Relaxed point defects in La3Ir4 (R-3)

Each is one defect in a periodic cell, named by the atoms that it adds and removes. Nearby atoms may have rearranged, and its site needn't be the most stable one. Unless it was free, the lattice is the bulk crystal's, which may come from another functional.

One interstitial He atom (HeIr8La6), relaxed in r2SCAN with the lattice free:
15
Lattice="-0.0292 -0.1259 5.6195 0.0347 -8.3144 13.2917 7.4944 3.5839 12.9853" pbc="T T T"
La 0.774 -2.672 9.672
Ir 4.694 0.364 11.472
Ir 1.276 -3.896 12.265
La 2.468 -1.014 12.778
La 5.775 1.56 14.489
He 1.159 -5.391 14.924
Ir 3.763 -1.606 15.676
Ir 3.352 -3.92 16.439
La 1.993 -6.675 17.656
Ir 6.496 -0.746 18.612
Ir 0.055 -8.41 18.892
La 4.867 -3.983 19.045
Ir 3.692 -6.05 20.555
La 6.488 -2.372 21.744
Ir 7.504 -4.718 29.105
